Relaxed structures from a DFT study of Al(CH3CH(CH2)CH3)2(CH3) adsorbed on Al-terminated Al3Ti(110)

They can include metastable forms and reference structures, such as a clean host or a free molecule. Learned potentials proposed many of the starting structures, and made any amorphous part.

A slab (Al89C9H21Ti24), relaxed in rev-vdW-DF2 with the first 64 atoms held:
143
Lattice="13.8447 0 0 -3.1364 13.4847 0 0 0 27.5" pbc="T T F"
Al 2.4 0.843 6
Al 9.322 0.843 6
Al 0.277 2.528 6
Al 7.2 2.528 6
Al 5.077 4.214 6
Al 11.999 4.214 6
Al 2.954 5.9 6
Al 9.877 5.9 6
Al 0.832 7.585 6
Al 7.754 7.585 6
Al -1.291 9.271 6
Al 5.631 9.271 6
Al 3.509 10.956 6
Al 10.431 10.956 6
Al 1.386 12.642 6
Al 8.309 12.642 6
Al 0 0 7.355
Ti 6.922 0 7.355
Al 4.8 1.686 7.355
Ti 11.722 1.686 7.355
Ti 2.677 3.371 7.355
Al 9.599 3.371 7.355
Al 0.554 5.057 7.355
Ti 7.477 5.057 7.355
Ti -1.568 6.742 7.355
Al 5.354 6.742 7.355
Ti 3.232 8.428 7.355
Al 10.154 8.428 7.355
Al 1.109 10.114 7.355
Ti 8.031 10.114 7.355
Ti -1.014 11.799 7.355
Al 5.909 11.799 7.355
Al 2.4 0.843 8.71
Al 9.322 0.843 8.71
Al 0.277 2.528 8.71
Al 7.2 2.528 8.71
Al 5.077 4.214 8.71
Al 11.999 4.214 8.71
Al 2.954 5.9 8.71
Al 9.877 5.9 8.71
Al 0.832 7.585 8.71
Al 7.754 7.585 8.71
Al -1.291 9.271 8.71
Al 5.631 9.271 8.71
Al 3.509 10.956 8.71
Al 10.431 10.956 8.71
Al 1.386 12.642 8.71
Al 8.309 12.642 8.71
Ti 0 0 10.066
Al 6.922 0 10.066
Ti 4.8 1.686 10.066
Al 11.722 1.686 10.066
Al 2.677 3.371 10.066
Ti 9.599 3.371 10.066
Ti 0.554 5.057 10.066
Al 7.477 5.057 10.066
Al -1.568 6.742 10.066
Ti 5.354 6.742 10.066
Al 3.232 8.428 10.066
Ti 10.154 8.428 10.066
Ti 1.109 10.114 10.066
Al 8.031 10.114 10.066
Al -1.014 11.799 10.066
Ti 5.909 11.799 10.066
Al 2.398 0.842 11.365
Al 9.321 0.841 11.415
Al 7.2 2.528 11.407
Al 5.074 4.212 11.371
Al 12 4.217 11.377
Al 9.875 5.904 11.413
Al 0.83 7.584 11.364
Al 7.748 7.587 11.411
Al -1.296 9.269 11.412
Al 5.631 9.278 11.411
Al 3.511 10.96 11.413
Al 10.428 10.96 11.409
Al 1.386 12.642 11.417
Al 8.302 12.641 11.411
Al 0.279 2.517 11.512
Al 2.964 5.898 11.523
Ti 11.702 1.696 12.754
Ti 2.711 3.339 12.796
Ti 7.481 5.061 12.77
Ti -1.57 6.744 12.771
Ti 3.218 8.448 12.751
Ti 8.029 10.117 12.786
Ti -1.016 11.789 12.769
Ti 3.795 13.48 12.782
Al -0.003 0.025 12.938
Al 4.838 1.654 12.915
Al 5.323 6.74 12.945
Al 9.591 3.372 12.957
Al 0.574 5.037 13.035
Al 10.149 8.431 12.961
Al 1.11 10.123 12.959
Al 5.91 11.8 12.974
Al 2.416 0.737 13.955
Al 5.168 4.229 13.963
Al 11.974 4.237 13.997
Al 0.808 7.601 13.972
Al 9.339 0.845 14.062
Al 7.226 2.513 14.052
Al 9.866 5.909 14.063
Al 7.748 7.594 14.059
Al -1.301 9.276 14.06
Al 5.615 9.259 14.063
Al 3.514 10.943 14.06
Al 10.422 10.957 14.057
Al 1.412 12.619 14.07
Al 8.317 12.661 14.064
Al 0.23 2.49 14.365
Al 2.977 5.986 14.411
Al 3.105 3.016 15.318
C 0.019 2.116 16.339
H 4.328 6.884 16.347
H 1.586 8.38 16.299
H 5.358 1.468 16.418
C 3.461 6.196 16.397
H 12.79 1.946 16.519
H 0.646 5.9 16.499
H 0.557 1.209 16.658
H 3.874 5.242 16.77
H 5.86 3.891 16.929
H 0.337 2.95 16.985
C 3.523 2.382 17.155
H 3.023 8.815 17.236
H 2.838 1.528 17.309
C 2.113 8.195 17.253
C 4.985 1.923 17.36
C 2.446 6.715 17.434
C 1.177 5.862 17.469
C 5.896 3.103 17.7
H 1.413 4.806 17.677
H 6.946 2.784 17.796
H 3.247 3.126 17.925
H 1.458 8.556 18.061
H 0.477 6.207 18.246
H 1.333 13.449 18.178
C 5.078 0.842 18.442
H 2.927 6.62 18.429
H 6.117 0.506 18.582
H 5.592 3.56 18.657
H 4.711 1.229 19.407

A slab (Al89C9H21Ti24), relaxed in rev-vdW-DF2 with the first 64 atoms held:
143
Lattice="13.8447 0 0 -3.1364 13.4847 0 0 0 27.5" pbc="T T F"
Al 2.4 0.843 6
Al 9.322 0.843 6
Al 0.277 2.528 6
Al 7.2 2.528 6
Al 5.077 4.214 6
Al 11.999 4.214 6
Al 2.954 5.9 6
Al 9.877 5.9 6
Al 0.832 7.585 6
Al 7.754 7.585 6
Al -1.291 9.271 6
Al 5.631 9.271 6
Al 3.509 10.956 6
Al 10.431 10.956 6
Al 1.386 12.642 6
Al 8.309 12.642 6
Al 0 0 7.355
Ti 6.922 0 7.355
Al 4.8 1.686 7.355
Ti 11.722 1.686 7.355
Ti 2.677 3.371 7.355
Al 9.599 3.371 7.355
Al 0.554 5.057 7.355
Ti 7.477 5.057 7.355
Ti -1.568 6.742 7.355
Al 5.354 6.742 7.355
Ti 3.232 8.428 7.355
Al 10.154 8.428 7.355
Al 1.109 10.114 7.355
Ti 8.031 10.114 7.355
Ti -1.014 11.799 7.355
Al 5.909 11.799 7.355
Al 2.4 0.843 8.71
Al 9.322 0.843 8.71
Al 0.277 2.528 8.71
Al 7.2 2.528 8.71
Al 5.077 4.214 8.71
Al 11.999 4.214 8.71
Al 2.954 5.9 8.71
Al 9.877 5.9 8.71
Al 0.832 7.585 8.71
Al 7.754 7.585 8.71
Al -1.291 9.271 8.71
Al 5.631 9.271 8.71
Al 3.509 10.956 8.71
Al 10.431 10.956 8.71
Al 1.386 12.642 8.71
Al 8.309 12.642 8.71
Ti 0 0 10.066
Al 6.922 0 10.066
Ti 4.8 1.686 10.066
Al 11.722 1.686 10.066
Al 2.677 3.371 10.066
Ti 9.599 3.371 10.066
Ti 0.554 5.057 10.066
Al 7.477 5.057 10.066
Al -1.568 6.742 10.066
Ti 5.354 6.742 10.066
Al 3.232 8.428 10.066
Ti 10.154 8.428 10.066
Ti 1.109 10.114 10.066
Al 8.031 10.114 10.066
Al -1.014 11.799 10.066
Ti 5.909 11.799 10.066
Al 2.394 0.839 11.413
Al 9.316 0.847 11.376
Al 0.274 2.53 11.409
Al 7.195 2.532 11.415
Al 5.072 4.214 11.415
Al 11.999 4.217 11.414
Al 2.954 5.898 11.415
Al 9.873 5.901 11.404
Al 0.832 7.583 11.415
Al 7.752 7.59 11.416
Al -1.29 9.271 11.408
Al 5.636 9.269 11.392
Al 3.516 10.957 11.409
Al 10.429 10.954 11.382
Al 1.386 12.642 11.416
Al 8.314 12.644 11.497
Ti 6.915 0.004 12.777
Ti 11.703 1.703 12.753
Ti 2.667 3.365 12.781
Ti 7.472 5.065 12.782
Ti -1.563 6.736 12.773
Ti 3.235 8.434 12.785
Ti 8.047 10.107 12.819
Ti -1.018 11.791 12.783
Al 10.168 8.404 12.92
Al 4.79 1.687 12.966
Al 9.592 3.389 12.952
Al 0.552 5.051 12.967
Al 5.355 6.749 12.982
Al 1.106 10.111 12.968
Al 5.939 11.832 12.991
Al 10.668 13.455 12.958
Al 9.286 0.88 13.998
Al 9.882 5.891 14.047
Al 7.769 7.574 14.045
Al -1.281 9.252 14.049
Al 5.612 9.285 14.018
Al 10.439 10.905 14.006
Al 3.498 10.97 14.046
Al 2.385 0.841 14.06
Al 0.255 2.512 14.056
Al 7.181 2.544 14.061
Al 5.064 4.218 14.063
Al 11.996 4.206 14.063
Al 2.952 5.896 14.063
Al 0.837 7.579 14.063
Al 1.372 12.644 14.068
Al 8.335 12.711 14.353
Al 8.023 10.093 15.717
H 10.395 7.976 15.935
H 5.964 11.537 16.178
H 12.338 0.529 16.344
C 8.585 13.099 16.332
H 5.514 9.877 16.521
H 10.38 10.416 16.731
C 6.325 10.622 16.689
H 7.625 13.343 16.814
C 10.188 8.281 16.983
C 9.572 9.689 16.956
H 9.1 12.352 16.955
H 8.254 7.243 17.071
H -1.6 8.964 17.276
H 9.644 6.231 17.52
C 9.231 7.251 17.585
H 11.985 7.255 17.704
C 11.528 8.258 17.726
H 9.236 9.96 17.977
H 5.315 12.773 18.141
C 6.393 10.871 18.209
H 4.281 11.355 18.432
H 7.351 11.371 18.449
H 9.046 7.47 18.649
H 7.138 8.865 18.667
C 5.262 11.803 18.66
H 11.391 8.55 18.78
H 5.375 9.047 18.805
C 6.34 9.552 18.982
H 5.304 11.994 19.744
H 6.439 9.716 20.066

A slab (Al89C9H21Ti24), relaxed in rev-vdW-DF2 with the first 64 atoms held:
143
Lattice="13.8447 0 0 -3.1364 13.4847 0 0 0 27.5" pbc="T T F"
Al 2.4 0.843 6
Al 9.322 0.843 6
Al 0.277 2.528 6
Al 7.2 2.528 6
Al 5.077 4.214 6
Al 11.999 4.214 6
Al 2.954 5.9 6
Al 9.877 5.9 6
Al 0.832 7.585 6
Al 7.754 7.585 6
Al -1.291 9.271 6
Al 5.631 9.271 6
Al 3.509 10.956 6
Al 10.431 10.956 6
Al 1.386 12.642 6
Al 8.309 12.642 6
Al 0 0 7.355
Ti 6.922 0 7.355
Al 4.8 1.686 7.355
Ti 11.722 1.686 7.355
Ti 2.677 3.371 7.355
Al 9.599 3.371 7.355
Al 0.554 5.057 7.355
Ti 7.477 5.057 7.355
Ti -1.568 6.742 7.355
Al 5.354 6.742 7.355
Ti 3.232 8.428 7.355
Al 10.154 8.428 7.355
Al 1.109 10.114 7.355
Ti 8.031 10.114 7.355
Ti -1.014 11.799 7.355
Al 5.909 11.799 7.355
Al 2.4 0.843 8.71
Al 9.322 0.843 8.71
Al 0.277 2.528 8.71
Al 7.2 2.528 8.71
Al 5.077 4.214 8.71
Al 11.999 4.214 8.71
Al 2.954 5.9 8.71
Al 9.877 5.9 8.71
Al 0.832 7.585 8.71
Al 7.754 7.585 8.71
Al -1.291 9.271 8.71
Al 5.631 9.271 8.71
Al 3.509 10.956 8.71
Al 10.431 10.956 8.71
Al 1.386 12.642 8.71
Al 8.309 12.642 8.71
Ti 0 0 10.066
Al 6.922 0 10.066
Ti 4.8 1.686 10.066
Al 11.722 1.686 10.066
Al 2.677 3.371 10.066
Ti 9.599 3.371 10.066
Ti 0.554 5.057 10.066
Al 7.477 5.057 10.066
Al -1.568 6.742 10.066
Ti 5.354 6.742 10.066
Al 3.232 8.428 10.066
Ti 10.154 8.428 10.066
Ti 1.109 10.114 10.066
Al 8.031 10.114 10.066
Al -1.014 11.799 10.066
Ti 5.909 11.799 10.066
Al 2.396 0.837 11.399
Al 9.319 0.845 11.415
Al 0.277 2.523 11.409
Al 7.199 2.531 11.415
Al 5.078 4.214 11.415
Al 11.999 4.213 11.415
Al 2.956 5.898 11.415
Al 9.878 5.903 11.415
Al 0.833 7.585 11.403
Al 7.754 7.588 11.413
Al -1.288 9.274 11.384
Al 5.63 9.27 11.415
Al 3.507 10.959 11.411
Al 1.381 12.641 11.414
Al 8.306 12.645 11.385
Al 10.437 10.956 11.453
Ti 6.915 0.002 12.781
Ti 11.719 1.69 12.78
Ti 2.673 3.365 12.781
Ti 7.48 5.064 12.783
Ti -1.56 6.745 12.78
Ti 3.239 8.424 12.774
Ti 8.024 10.129 12.765
Ti -1.02 11.778 12.834
Al 1.131 10.11 12.937
Al 4.797 1.682 12.976
Al 9.598 3.378 12.966
Al 0.558 5.056 12.96
Al 5.36 6.746 12.968
Al 10.173 8.463 12.963
Al 5.89 11.799 12.952
Al 10.689 13.458 12.99
Al 2.392 0.842 14.033
Al 0.274 2.538 14.046
Al 0.856 7.571 14.039
Al -1.238 9.259 14.004
Al 8.262 12.664 14.008
Al 9.301 0.854 14.061
Al 7.194 2.537 14.064
Al 5.079 4.215 14.064
Al 11.997 4.224 14.065
Al 2.964 5.892 14.062
Al 9.877 5.911 14.063
Al 7.762 7.605 14.06
Al 5.638 9.276 14.063
Al 3.513 10.957 14.058
Al 1.376 12.621 14.05
Al 10.36 10.927 14.241
H 1.287 9.865 15.922
Al -1.544 11.431 16.017
H 0.927 0.392 16.054
H 9.78 9.634 16.207
C 10.194 10.646 16.367
H 9.364 11.32 16.614
H 2.57 0.165 16.672
H -0.977 8.981 16.733
C -1.613 13.294 16.789
C 0.965 9.912 16.983
C -0.569 9.974 17.015
H 1.264 12.084 17.096
H 1.073 7.739 17.221
H 10.782 10.536 17.299
H 12.82 0.519 17.529
H 2.699 11.127 17.527
H 2.596 8.584 17.599
C 1.6 11.161 17.598
C 1.498 8.651 17.673
H -0.897 10.109 18.069
C 1.04 0.225 18.195
H 1.261 1.307 18.295
C 13.372 0.07 18.37
H 9.946 12.495 18.441
H 1.225 8.65 18.741
H 1.332 11.248 18.664
H -0.252 13.125 19.214
H 13.036 0.562 19.296
H -1.551 11.913 19.308
C -1.34 12.995 19.315
H -1.639 13.384 20.301

A slab (Al89C9H21Ti24), relaxed in rev-vdW-DF2 with the first 64 atoms held:
143
Lattice="13.8447 0 0 -3.1364 13.4847 0 0 0 27.5" pbc="T T F"
Al 2.4 0.843 6
Al 9.322 0.843 6
Al 0.277 2.528 6
Al 7.2 2.528 6
Al 5.077 4.214 6
Al 11.999 4.214 6
Al 2.954 5.9 6
Al 9.877 5.9 6
Al 0.832 7.585 6
Al 7.754 7.585 6
Al -1.291 9.271 6
Al 5.631 9.271 6
Al 3.509 10.956 6
Al 10.431 10.956 6
Al 1.386 12.642 6
Al 8.309 12.642 6
Al 0 0 7.355
Ti 6.922 0 7.355
Al 4.8 1.686 7.355
Ti 11.722 1.686 7.355
Ti 2.677 3.371 7.355
Al 9.599 3.371 7.355
Al 0.554 5.057 7.355
Ti 7.477 5.057 7.355
Ti -1.568 6.742 7.355
Al 5.354 6.742 7.355
Ti 3.232 8.428 7.355
Al 10.154 8.428 7.355
Al 1.109 10.114 7.355
Ti 8.031 10.114 7.355
Ti -1.014 11.799 7.355
Al 5.909 11.799 7.355
Al 2.4 0.843 8.71
Al 9.322 0.843 8.71
Al 0.277 2.528 8.71
Al 7.2 2.528 8.71
Al 5.077 4.214 8.71
Al 11.999 4.214 8.71
Al 2.954 5.9 8.71
Al 9.877 5.9 8.71
Al 0.832 7.585 8.71
Al 7.754 7.585 8.71
Al -1.291 9.271 8.71
Al 5.631 9.271 8.71
Al 3.509 10.956 8.71
Al 10.431 10.956 8.71
Al 1.386 12.642 8.71
Al 8.309 12.642 8.71
Ti 0 0 10.066
Al 6.922 0 10.066
Ti 4.8 1.686 10.066
Al 11.722 1.686 10.066
Al 2.677 3.371 10.066
Ti 9.599 3.371 10.066
Ti 0.554 5.057 10.066
Al 7.477 5.057 10.066
Al -1.568 6.742 10.066
Ti 5.354 6.742 10.066
Al 3.232 8.428 10.066
Ti 10.154 8.428 10.066
Ti 1.109 10.114 10.066
Al 8.031 10.114 10.066
Al -1.014 11.799 10.066
Ti 5.909 11.799 10.066
Al 9.322 0.843 11.416
Al 0.271 2.532 11.377
Al 7.193 2.524 11.413
Al 5.074 4.216 11.409
Al 11.994 4.217 11.414
Al 2.954 5.902 11.415
Al 9.871 5.899 11.415
Al 0.828 7.586 11.404
Al 7.753 7.583 11.415
Al -1.292 9.275 11.411
Al 5.632 9.268 11.416
Al 3.509 10.955 11.41
Al 10.436 10.955 11.388
Al 1.384 12.639 11.379
Al 8.314 12.643 11.407
Al 2.404 0.843 11.498
Ti 11.714 1.689 12.777
Ti 2.658 3.386 12.754
Ti 7.467 5.05 12.781
Ti 12.272 6.75 12.782
Ti 3.237 8.419 12.774
Ti 8.034 10.119 12.782
Ti -0.999 11.79 12.824
Ti 3.782 13.475 12.782
Al 1.125 10.088 12.92
Al 0.027 0.03 12.998
Al 4.76 1.654 12.96
Al 9.59 3.372 12.966
Al 0.547 5.072 12.952
Al 5.352 6.735 12.968
Al 10.154 8.434 12.984
Al 5.905 11.794 12.966
Al 0.242 2.563 14.001
Al 0.838 7.574 14.048
Al -1.275 9.259 14.035
Al 10.413 10.972 14.015
Al 1.401 12.588 14
Al 8.292 12.652 14.043
Al 9.306 0.844 14.066
Al 7.185 2.526 14.06
Al 5.055 4.196 14.057
Al 11.98 4.229 14.061
Al 2.952 5.889 14.063
Al 9.864 5.902 14.064
Al 7.752 7.581 14.064
Al 5.639 9.264 14.064
Al 3.521 10.934 14.051
Al 2.419 0.894 14.346
Al -0.995 11.774 15.717
H 1.222 9.518 16.007
C 2.682 1.273 16.323
H 3.184 2.256 16.327
H 10.382 11.264 16.303
H 10.652 12.984 16.491
C -2.738 12.001 16.732
H 1.436 11.972 16.674
H 3.316 0.583 16.902
H 1.724 1.391 16.852
C 0.558 11.347 16.939
C 1.014 9.882 17.036
H -1.023 9.057 17.069
H 3.123 10.341 17.381
H 0.225 7.933 17.648
C -0.076 8.992 17.636
C 2.317 9.738 17.829
H 2.658 8.69 17.86
H 0.262 11.696 17.949
H 9.241 10.573 18.227
C 11.068 11.777 18.259
H -2.15 10.9 18.504
H 8.969 12.311 18.494
H -0.293 9.293 18.675
C 9.641 11.468 18.728
H -1.186 13.213 18.738
H 0.305 0.393 18.815
H 2.179 10.084 18.867
C -2.222 12.982 19.021
H 9.602 11.296 19.815
H -2.245 12.802 20.107

A slab (Al89C9H21Ti24), relaxed in rev-vdW-DF2 with the first 64 atoms held:
143
Lattice="13.8447 0 0 -3.1364 13.4847 0 0 0 27.5" pbc="T T F"
Al 2.4 0.843 6
Al 9.322 0.843 6
Al 0.277 2.528 6
Al 7.2 2.528 6
Al 5.077 4.214 6
Al 11.999 4.214 6
Al 2.954 5.9 6
Al 9.877 5.9 6
Al 0.832 7.585 6
Al 7.754 7.585 6
Al -1.291 9.271 6
Al 5.631 9.271 6
Al 3.509 10.956 6
Al 10.431 10.956 6
Al 1.386 12.642 6
Al 8.309 12.642 6
Al 0 0 7.355
Ti 6.922 0 7.355
Al 4.8 1.686 7.355
Ti 11.722 1.686 7.355
Ti 2.677 3.371 7.355
Al 9.599 3.371 7.355
Al 0.554 5.057 7.355
Ti 7.477 5.057 7.355
Ti -1.568 6.742 7.355
Al 5.354 6.742 7.355
Ti 3.232 8.428 7.355
Al 10.154 8.428 7.355
Al 1.109 10.114 7.355
Ti 8.031 10.114 7.355
Ti -1.014 11.799 7.355
Al 5.909 11.799 7.355
Al 2.4 0.843 8.71
Al 9.322 0.843 8.71
Al 0.277 2.528 8.71
Al 7.2 2.528 8.71
Al 5.077 4.214 8.71
Al 11.999 4.214 8.71
Al 2.954 5.9 8.71
Al 9.877 5.9 8.71
Al 0.832 7.585 8.71
Al 7.754 7.585 8.71
Al -1.291 9.271 8.71
Al 5.631 9.271 8.71
Al 3.509 10.956 8.71
Al 10.431 10.956 8.71
Al 1.386 12.642 8.71
Al 8.309 12.642 8.71
Ti 0 0 10.066
Al 6.922 0 10.066
Ti 4.8 1.686 10.066
Al 11.722 1.686 10.066
Al 2.677 3.371 10.066
Ti 9.599 3.371 10.066
Ti 0.554 5.057 10.066
Al 7.477 5.057 10.066
Al -1.568 6.742 10.066
Ti 5.354 6.742 10.066
Al 3.232 8.428 10.066
Ti 10.154 8.428 10.066
Ti 1.109 10.114 10.066
Al 8.031 10.114 10.066
Al -1.014 11.799 10.066
Ti 5.909 11.799 10.066
Al 9.322 0.84 11.414
Al 0.277 2.53 11.367
Al 7.194 2.524 11.366
Al 11.998 4.216 11.408
Al 2.952 5.899 11.376
Al 9.875 5.902 11.417
Al 0.831 7.588 11.415
Al 7.758 7.585 11.41
Al -1.293 9.271 11.415
Al 5.635 9.267 11.408
Al 3.514 10.957 11.412
Al 10.433 10.953 11.414
Al 1.39 12.645 11.372
Al 8.313 12.641 11.41
Al 2.392 0.847 11.507
Al 5.068 4.216 11.508
Ti 11.713 1.683 12.766
Ti 2.63 3.403 12.775
Ti 7.485 5.04 12.767
Ti 12.267 6.752 12.782
Ti 3.237 8.438 12.769
Ti 8.036 10.113 12.783
Ti -0.994 11.792 12.764
Ti 3.791 13.483 12.77
Al 0.517 5.095 12.919
Al 0.031 0.007 12.965
Al 4.78 1.698 12.975
Al 9.611 3.378 12.956
Al 5.355 6.707 12.977
Al 10.155 8.432 12.973
Al 1.11 10.101 12.957
Al 5.916 11.795 12.961
Al 0.169 2.517 13.954
Al 7.234 2.51 13.978
Al 2.948 6.008 13.973
Al 1.417 12.618 13.99
Al 9.336 0.832 14.063
Al 11.97 4.236 14.054
Al 9.857 5.902 14.065
Al 0.809 7.606 14.069
Al 7.749 7.572 14.058
Al -1.293 9.29 14.063
Al 5.644 9.269 14.052
Al 3.524 10.948 14.061
Al 10.448 10.969 14.066
Al 8.314 12.633 14.058
Al 2.397 0.82 14.37
Al 5.066 4.198 14.369
Al 2.197 3.743 15.304
H 5.266 6.762 16.22
H 7.169 5.117 16.312
C 2.365 0.664 16.384
C 5.315 4.003 16.386
H 5.691 2.968 16.515
H -0.211 5.07 16.53
H -0.803 13.076 16.632
H 3.28 1.082 16.838
H -0.434 2.574 16.835
H 1.498 1.141 16.868
H 4.375 4.042 16.968
C 6.309 5.002 17.005
C 1.73 4.313 17.15
C 5.66 6.376 17.177
H 2.308 5.244 17.305
C 0.234 4.582 17.422
H 6.376 7.116 17.57
C -0.527 3.281 17.677
H 12.242 3.467 17.828
H 2.124 3.589 17.888
H 4.814 6.318 17.884
H 7.373 3.527 18.215
C 6.859 4.492 18.341
H 0.557 6.507 18.403
H -0.139 2.778 18.579
C 0.054 5.547 18.598
H 7.577 5.207 18.777
H -1.012 5.754 18.785
H 6.042 4.346 19.067
H 0.485 5.12 19.518
